Relaxed surfaces of NiIn3 (P4/nmm)

Miller indices refer to the conventional cell with roughly a = 4.4 Å, c = 8.9 Å. A slab's termination, or an adsorbate's site, needn't be the most stable one. Unless it was free, the lattice is the bulk crystal's, which may come from another functional.

A (001) slab with H added as an adsorbate (HIn12Ni4), relaxed in RPBE with the first 10 atoms held:
17
Lattice="6.3123 0 0 0 6.3123 0 0 0 20.6744" pbc="T T F"
In 0.412 0.426 6.033
In 2.703 2.717 6.033
In 5.859 3.582 6.033
In 3.568 5.874 6.033
Ni 4.713 1.572 7.396
Ni 1.557 4.728 7.396
In 0.055 3.15 9.096
In 3.211 3.15 9.096
In 3.059 6.306 9.096
In 6.215 6.306 9.096
Ni 1.465 1.536 10.818
Ni 4.709 4.792 10.811
In 3.454 0.465 12.127
In 5.778 2.789 12.112
In 2.575 3.669 12.066
In 0.2 6.043 12.459
H 0.23 6.004 14.23
